Relaxed structures from a DFT study of interstitial Mg in GaAlAs2 (P-4m2)

They can include metastable forms and reference structures, such as a clean host or a free molecule. Learned potentials proposed many of the starting structures, and made any amorphous part.

A periodic cell (Al12As24Ga12Mg, charge +1, net moment 1 μB), relaxed in DD-RSH-CAM:
49
Lattice="-4.0142 -8.0284 -5.6691 4.0142 -8.0284 5.6691 -8.0284 4.0142 5.6691" pbc="T T T"
Al -5.989 -6.086 -2.872
Al -1.999 -10.194 -2.69
Al -1.996 -5.866 -2.694
As -5.815 -4.015 -1.6
As -6.019 -8.027 -1.406
As -2.01 -8.029 -1.445
As -2.044 -12.166 -1.334
As -1.987 -3.89 -1.341
Ga -7.746 -4.023 -0.155
Ga -4.014 -8.035 0.02
Ga -3.994 -3.996 0.055
Mg -9.979 -4.018 1.322
As 0.052 -14.092 1.417
As -4.024 -10.045 1.437
As 0.003 -10.027 1.366
As -8.062 -6.013 1.441
As -4.026 -6.021 1.427
As -0.033 -6.016 1.412
As -8.055 -2.02 1.436
As 0.025 -1.979 1.45
As -4.024 -1.994 1.453
Al -6.026 -10.031 2.841
Al -1.981 -9.986 2.775
Al -6.028 -6.01 2.834
Al -2.023 -6.023 2.843
Al -6.029 -2.014 2.85
Al -2.008 -1.995 2.859
As -6.041 -8.023 4.225
As -2.04 -8.035 4.24
As 1.853 -8.033 4.153
As -6.008 -4.015 4.229
As -2.009 -4.015 4.238
As -6.001 -12.05 4.253
As -6.024 -0.012 4.25
Ga 3.831 -8.037 5.517
Ga -8.003 -3.998 5.641
Ga -8.011 -8.048 5.674
Ga -4.045 -8.028 5.668
Ga -0.064 -8.031 5.694
Ga -4.01 -4.014 5.669
Ga -0.056 -4.037 5.726
Ga -7.984 0.018 5.707
Ga -4.02 -0.009 5.679
As -4.006 -6.023 7.097
As -0.008 -6.04 7.126
As -4.018 -2.015 7.104
Al -6.037 -6.018 8.451
Al -2.01 -6.044 8.524
Al -6.049 -2.009 8.461

A periodic cell (Al12As24Ga12Mg), relaxed in DD-RSH-CAM:
49
Lattice="-4.0142 -8.0284 -5.6691 4.0142 -8.0284 5.6691 -8.0284 4.0142 5.6691" pbc="T T T"
Al -2.139 -9.986 -2.957
Al -2.142 -5.966 -2.955
Al -6.105 -5.958 -2.884
As -2.334 -7.978 -1.669
As -6.15 -7.972 -1.49
As -6.12 -3.968 -1.463
As -2.047 -11.889 -1.435
As -2.098 -4.067 -1.428
Mg -0.344 -7.999 -0.238
Ga -4.154 -7.985 -0.067
Ga -0.081 -3.989 -0.052
Ga -4.043 -11.961 -0.018
Ga -0.039 -11.973 -0.044
Ga -8.112 -3.965 -0.028
Ga -4.12 -3.978 -0.027
As -0.123 -13.978 1.325
As -0.1 -1.964 1.293
As -0.049 -10.05 1.438
As -4.068 -9.964 1.397
As -8.098 -5.962 1.402
As -4.077 -5.995 1.372
As -0.044 -5.936 1.41
As -8.107 -1.953 1.385
As -4.096 -1.96 1.378
Al -2.067 -1.924 2.744
Al -6.08 -9.97 2.79
Al -2.054 -9.993 2.81
Al -6.062 -5.959 2.79
Al -2.055 -5.989 2.769
Al -6.088 -1.946 2.786
Al 1.946 -10.099 2.886
Al 1.938 -5.866 2.884
As -1.934 -3.95 4.107
As -6.091 -11.977 4.186
As -6.075 -7.965 4.189
As -2.058 -7.976 4.196
As 1.91 -7.986 4.212
As -5.998 -3.944 4.167
As -6.115 0.059 4.185
Ga -3.875 -3.934 5.524
Ga -4.066 -7.987 5.616
Ga 3.942 -7.964 5.605
Ga -4.116 0.087 5.617
Ga -0.073 -7.971 5.658
Ga -6.194 -3.97 6.904
As -4.072 -5.972 7.039
As -4.081 -1.914 7.048
As -0.081 -5.947 7.05
Al -2.075 -5.956 8.466

A periodic cell (Al12As24Ga12Mg), relaxed in HSE06:
49
Lattice="-4.0142 -8.0284 -5.6691 4.0142 -8.0284 5.6691 -8.0284 4.0142 5.6691" pbc="T T T"
Al -2.057 -9.997 -2.859
Al -6.064 -5.963 -2.881
Al -2.054 -5.986 -2.897
As -2.104 -11.998 -1.455
As -6.076 -7.966 -1.473
As -2.061 -7.977 -1.47
As -5.991 -3.945 -1.505
As -1.936 -3.949 -1.549
Mg -8.371 -3.985 -0.236
Ga -4.066 -7.991 -0.053
Ga -3.878 -3.933 -0.14
Ga -0.103 -12.008 -0.027
Ga -0.074 -7.969 -0.013
Ga -0.027 -3.935 -0.017
Ga -6.195 -3.967 1.229
As -0.063 -14.025 1.368
As -4.093 -9.983 1.383
As -0.08 -9.987 1.369
As -8.079 -6.046 1.435
As -4.068 -5.975 1.363
As -0.079 -5.949 1.378
As -8.074 -1.908 1.406
As -4.077 -1.912 1.377
As -0.054 -1.934 1.388
Al -6.157 -9.979 2.716
Al 1.944 -9.955 2.747
Al -2.07 -9.972 2.784
Al -2.074 -5.956 2.797
Al 1.925 -5.958 2.785
Al -2.062 -1.941 2.791
Al -6.082 -6.079 2.881
Al -6.091 -1.856 2.881
As -6.353 -11.993 4.003
As -6.112 -8.074 4.242
As -2.099 -7.97 4.192
As 1.875 -7.972 4.182
As -6.116 -3.971 4.221
As -2.079 -3.949 4.191
As -6.063 0.148 4.237
Ga -4.097 -7.995 5.616
Ga 3.87 -7.983 5.599
Ga -0.101 -7.942 5.617
Ga -4.087 -3.952 5.607
Ga -0.084 -3.963 5.639
Ga -4.056 0.065 5.625
As -4.114 -5.977 6.964
As -4.135 -1.938 6.989
As -0.072 -5.96 7.062
Al -2.138 -5.973 8.383

A periodic cell (Al12As24Ga12Mg), relaxed in DD-RSH-CAM:
49
Lattice="-4.0142 -8.0284 -5.6691 4.0142 -8.0284 5.6691 -8.0284 4.0142 5.6691" pbc="T T T"
Al -2.066 -9.997 -2.861
Al -6.074 -5.963 -2.876
As -1.926 -3.944 -1.556
As -2.091 -11.999 -1.461
As -6.074 -7.965 -1.472
As -2.064 -7.976 -1.478
As -6.001 -3.948 -1.502
Mg -8.375 -3.99 -0.239
Ga -3.875 -3.929 -0.146
Ga -0.1 -12.018 -0.019
Ga -4.064 -7.998 -0.048
Ga -0.072 -7.968 -0.02
Ga -8.073 -7.948 -0.046
Ga -0.024 -3.942 -0.012
Ga -6.198 -3.964 1.23
As -0.064 -14.028 1.394
As -4.096 -9.988 1.401
As -0.086 -9.986 1.368
As -8.079 -6.034 1.447
As -4.071 -5.971 1.36
As -0.078 -5.958 1.391
As -8.067 -1.916 1.401
As -4.073 -1.919 1.393
As -0.058 -1.925 1.378
Al -6.163 -9.983 2.718
Al 1.94 -9.955 2.74
Al -2.069 -9.975 2.789
Al -2.08 -5.956 2.796
Al 1.933 -5.96 2.786
Al -10.072 -1.97 2.772
Al -2.054 -1.938 2.795
Al -6.076 -6.08 2.885
Al -6.092 -1.852 2.886
As -6.348 -11.998 3.999
As -6.119 -8.075 4.231
As -2.096 -7.968 4.186
As 1.87 -7.977 4.174
As -6.107 -3.97 4.214
As -2.087 -3.948 4.185
As -6.068 0.153 4.229
Ga -4.1 -8.001 5.609
Ga 3.869 -7.97 5.596
Ga -0.101 -7.949 5.622
Ga -4.086 -3.957 5.615
Ga -0.083 -3.952 5.63
As -4.113 -5.989 6.972
As -4.135 -1.926 6.985
As -0.072 -5.951 7.054
Al -2.132 -5.971 8.379
